Relaxed structures from a DFT study of As on Hf's site in HfZrO4 (P-1)

They can include metastable forms and reference structures, such as a clean host or a free molecule. Learned potentials proposed many of the starting structures, and made any amorphous part.

A periodic cell (AsHf11O48Zr12, net moment 1 μB), relaxed in HSE06:
72
Lattice="-6.0065 5.1987 -5.2178 -6.0416 -5.2094 -5.2139 -3.3502 0.0228 10.493" pbc="T T T"
O -8.585 -0.863 -7.082
Zr -10.322 0.22 -6.694
Hf -7.378 -2.382 -6.295
Hf -7.36 2.804 -6.288
O -9.08 1.718 -6.01
O -10.963 -1.27 -5.317
O -6.304 -3.972 -5.158
O -6.258 1.277 -5.093
O -11.368 1.273 -5.019
O -8.15 -1.718 -4.442
O -8.088 3.49 -4.42
Hf -9.852 -2.826 -4.124
Hf -9.779 2.377 -4.106
Zr -6.885 -0.282 -3.705
Zr -12.072 -0.218 -3.652
O -8.61 0.869 -3.382
O -5.354 -1.381 -2.687
O -10.504 -1.348 -2.705
O -5.335 3.837 -2.72
O -5.814 1.325 -2.479
O -10.93 1.345 -2.442
O -5.947 -4.012 -2.32
O -7.672 -0.934 -1.813
O -2.519 -0.878 -1.818
O -7.698 4.268 -1.808
O -12.803 -0.853 -1.744
Zr -14.564 0.197 -1.463
Zr -9.344 0.202 -1.501
Zr -4.257 0.19 -1.508
Hf -6.451 -2.42 -1.08
Hf -6.474 2.813 -1.081
O -8.186 1.711 -0.753
O -3.075 1.731 -0.809
O -8.202 -3.494 -0.74
O -10.045 -1.265 -0.084
O -4.899 -1.273 -0.086
O -5.384 1.266 0.14
O -10.507 1.278 0.158
O -12.367 -1.703 0.845
O -7.23 -1.713 0.817
O -7.232 3.503 0.826
Hf -8.942 -2.804 1.118
Hf -8.931 2.384 1.131
Zr -6.039 -0.224 1.539
Zr -0.868 -0.175 1.534
Zr -11.151 -0.227 1.552
O -7.749 0.886 1.845
O -2.615 0.901 1.83
O -12.951 0.986 1.825
O -7.749 -4.269 1.916
O -9.608 -1.332 2.51
O -4.451 -1.343 2.516
O -9.566 3.882 2.543
O -10.101 -3.852 2.753
O -4.932 1.347 2.757
O -10.066 1.361 2.772
O -6.767 -0.895 3.458
Zr -3.337 0.242 3.717
Zr -8.488 0.238 3.752
Hf -5.503 -2.364 4.114
Hf -5.579 2.827 4.164
O -7.293 -3.45 4.55
O -7.292 1.74 4.462
O -4.052 -1.251 5.147
O -9.193 -1.204 5.1
O -9.114 3.934 5.16
O -4.486 1.29 5.374
O -6.318 -1.788 6.073
As -7.736 -2.847 6.197
Hf -8.053 2.4 6.365
Zr -5.137 -0.161 6.807
O -6.871 0.861 7.052

A periodic cell (AsHf11O48Zr12, charge +1), relaxed in DD-RSH-CAM:
72
Lattice="-6.0065 5.1987 -5.2178 -6.0416 -5.2094 -5.2139 -3.3502 0.0228 10.493" pbc="T T T"
O -8.605 -0.859 -7.134
Zr -10.308 0.247 -6.684
Hf -7.373 -2.314 -6.338
Hf -7.357 2.815 -6.292
O -9.044 1.687 -5.973
O -10.953 -1.264 -5.319
O -6.219 1.251 -5.094
O -11.333 1.292 -4.981
O -6.054 -3.779 -4.875
O -8.142 -1.636 -4.516
O -8.107 3.528 -4.454
Hf -9.816 -2.803 -4.088
Hf -9.75 2.378 -4.094
Zr -6.876 -0.285 -3.717
Zr -12.056 -0.214 -3.659
O -8.558 0.889 -3.354
O -5.341 -1.788 -3.002
O -10.482 -1.338 -2.701
O -5.364 3.767 -2.714
O -5.759 1.217 -2.451
O -10.876 1.337 -2.412
O -6.024 -4.161 -2.17
O -7.58 -0.956 -1.868
O -2.541 -0.922 -1.862
O -12.794 -0.871 -1.777
O -7.745 4.197 -1.84
Zr -9.307 0.205 -1.497
Zr -4.157 0.255 -1.456
Zr -14.483 0.216 -1.439
Hf -6.483 -2.49 -1.071
Hf -6.464 2.8 -1.066
O -8.221 -3.517 -0.692
O -8.143 1.659 -0.711
O -2.967 1.69 -0.737
O -4.933 -1.265 -0.2
O -10.05 -1.24 -0.083
O -10.5 1.308 0.171
O -5.307 1.299 0.166
O -7.243 -1.694 0.785
O -12.399 -1.632 0.81
O -7.235 3.536 0.789
Hf -8.921 2.399 1.137
Hf -8.935 -2.799 1.155
Zr -11.194 -0.166 1.526
Zr -6.038 -0.225 1.506
Zr -0.867 -0.195 1.598
O -13.092 1.143 1.819
O -7.718 -4.249 1.937
O -7.709 0.934 1.87
O -2.57 0.945 1.88
O -9.648 -1.294 2.499
O -4.479 -1.333 2.473
O -9.57 3.9 2.531
O -10.044 1.374 2.772
O -4.892 1.357 2.784
O -10.049 -3.853 2.874
O -6.772 -0.891 3.387
Zr -3.342 0.231 3.726
Zr -8.438 0.255 3.722
Hf -5.548 -2.364 4.117
Hf -5.554 2.835 4.178
O -7.319 -3.393 4.546
O -7.259 1.729 4.494
O -9.058 -1.294 5.089
O -4.107 -1.252 5.144
O -9.157 4 5.155
O -4.477 1.305 5.436
O -6.477 -1.7 6.008
As -7.927 -2.742 6.15
Hf -8.025 2.39 6.366
Zr -5.155 -0.198 6.8
O -6.806 0.943 7.13

A periodic cell (AsHf11O48Zr12, charge -1), relaxed in DD-RSH-CAM:
72
Lattice="-6.0065 5.1987 -5.2178 -6.0416 -5.2094 -5.2139 -3.3502 0.0228 10.493" pbc="T T T"
O -8.587 -0.897 -7.093
Zr -10.297 0.223 -6.713
Hf -7.383 -2.401 -6.288
Hf -7.354 2.814 -6.289
O -9.061 1.708 -5.991
O -6.422 -4.065 -5.265
O -10.974 -1.263 -5.333
O -6.248 1.307 -5.076
O -11.347 1.278 -5.015
O -8.162 -1.717 -4.441
O -8.088 3.514 -4.438
Hf -9.848 -2.823 -4.13
Hf -9.773 2.387 -4.106
Zr -6.899 -0.275 -3.693
Zr -12.076 -0.213 -3.658
O -8.597 0.896 -3.359
O -10.533 -1.346 -2.724
O -5.333 3.878 -2.741
O -5.456 -1.2 -2.546
O -5.799 1.394 -2.478
O -10.916 1.341 -2.44
O -5.923 -3.996 -2.31
O -7.779 -0.996 -1.839
O -12.828 -0.894 -1.782
O -2.533 -0.887 -1.834
O -7.698 4.262 -1.836
Zr -14.568 0.209 -1.47
Zr -9.347 0.199 -1.502
Zr -4.276 0.191 -1.508
Hf -6.454 -2.389 -1.08
Hf -6.476 2.832 -1.092
O -3.101 1.752 -0.802
O -8.181 -3.523 -0.722
O -8.162 1.691 -0.741
O -10.06 -1.284 -0.102
O -4.893 -1.279 -0.048
O -5.387 1.26 0.149
O -10.463 1.261 0.165
O -12.359 -1.705 0.825
O -7.242 -1.684 0.793
O -7.239 3.526 0.803
Hf -8.941 -2.813 1.105
Hf -8.916 2.381 1.127
Zr -0.863 -0.152 1.512
Zr -11.136 -0.249 1.558
Zr -6.041 -0.225 1.553
O -2.608 0.915 1.841
O -7.729 -4.246 1.927
O -12.836 0.944 1.855
O -7.726 0.905 1.865
O -9.598 -1.34 2.496
O -4.461 -1.345 2.522
O -9.579 3.887 2.534
O -10.086 -3.848 2.708
O -4.917 1.342 2.76
O -10.037 1.361 2.785
O -6.779 -0.924 3.454
Zr -3.323 0.24 3.715
Zr -8.496 0.239 3.764
Hf -5.502 -2.374 4.124
Hf -5.593 2.824 4.154
O -7.277 1.708 4.486
O -7.236 -3.532 4.572
O -4.015 -1.256 5.123
O -9.3 -1.13 5.062
O -9.098 3.915 5.147
O -4.474 1.278 5.361
O -6.22 -1.825 6.065
As -7.649 -2.901 6.23
Hf -8.047 2.411 6.37
Zr -5.141 -0.17 6.8
O -6.864 0.866 7.065

A periodic cell (AsHf11O48Zr12, net moment 1 μB), relaxed in DD-RSH-CAM:
72
Lattice="-6.0065 5.1987 -5.2178 -6.0416 -5.2094 -5.2139 -3.3502 0.0228 10.493" pbc="T T T"
O -8.597 -0.878 -7.106
Zr -10.317 0.219 -6.693
Hf -7.383 -2.384 -6.293
Hf -7.369 2.801 -6.288
O -9.07 1.695 -5.988
O -10.975 -1.272 -5.327
O -6.281 -3.973 -5.149
O -6.247 1.283 -5.084
O -11.356 1.271 -5.009
O -8.163 -1.698 -4.463
O -8.101 3.513 -4.441
Hf -9.846 -2.828 -4.123
Hf -9.772 2.377 -4.107
Zr -6.884 -0.288 -3.706
Zr -12.08 -0.219 -3.651
O -8.593 0.887 -3.362
O -5.363 -1.377 -2.694
O -10.521 -1.347 -2.714
O -5.351 3.837 -2.728
O -5.798 1.326 -2.47
O -10.911 1.344 -2.433
O -5.94 -4.029 -2.298
O -7.692 -0.958 -1.838
O -12.821 -0.877 -1.768
O -2.531 -0.898 -1.841
O -7.711 4.25 -1.83
Zr -14.559 0.195 -1.459
Zr -9.336 0.2 -1.503
Zr -4.254 0.187 -1.511
Hf -6.456 -2.418 -1.086
Hf -6.48 2.811 -1.082
O -3.063 1.707 -0.786
O -8.188 -3.519 -0.716
O -8.174 1.689 -0.732
O -10.057 -1.266 -0.092
O -4.912 -1.276 -0.094
O -5.371 1.267 0.149
O -10.494 1.282 0.168
O -12.379 -1.677 0.822
O -7.243 -1.69 0.792
O -7.247 3.525 0.803
Hf -8.933 -2.806 1.119
Hf -8.925 2.383 1.134
Zr -11.156 -0.226 1.549
Zr -6.045 -0.223 1.538
Zr -0.87 -0.17 1.535
O -12.943 1.021 1.839
O -7.733 -4.246 1.942
O -7.733 0.908 1.866
O -2.599 0.922 1.856
O -9.626 -1.332 2.498
O -4.468 -1.344 2.508
O -9.579 3.889 2.539
O -10.088 -3.861 2.761
O -4.914 1.346 2.766
O -10.05 1.359 2.779
O -6.781 -0.916 3.434
Zr -3.332 0.243 3.719
Zr -8.482 0.24 3.756
Hf -5.511 -2.364 4.112
Hf -5.585 2.828 4.163
O -7.277 1.718 4.486
O -7.283 -3.466 4.574
O -4.07 -1.251 5.14
O -9.22 -1.19 5.078
O -9.129 3.928 5.15
O -4.472 1.295 5.385
O -6.344 -1.774 6.054
As -7.709 -2.859 6.189
Hf -8.047 2.4 6.365
Zr -5.144 -0.158 6.808
O -6.85 0.89 7.08
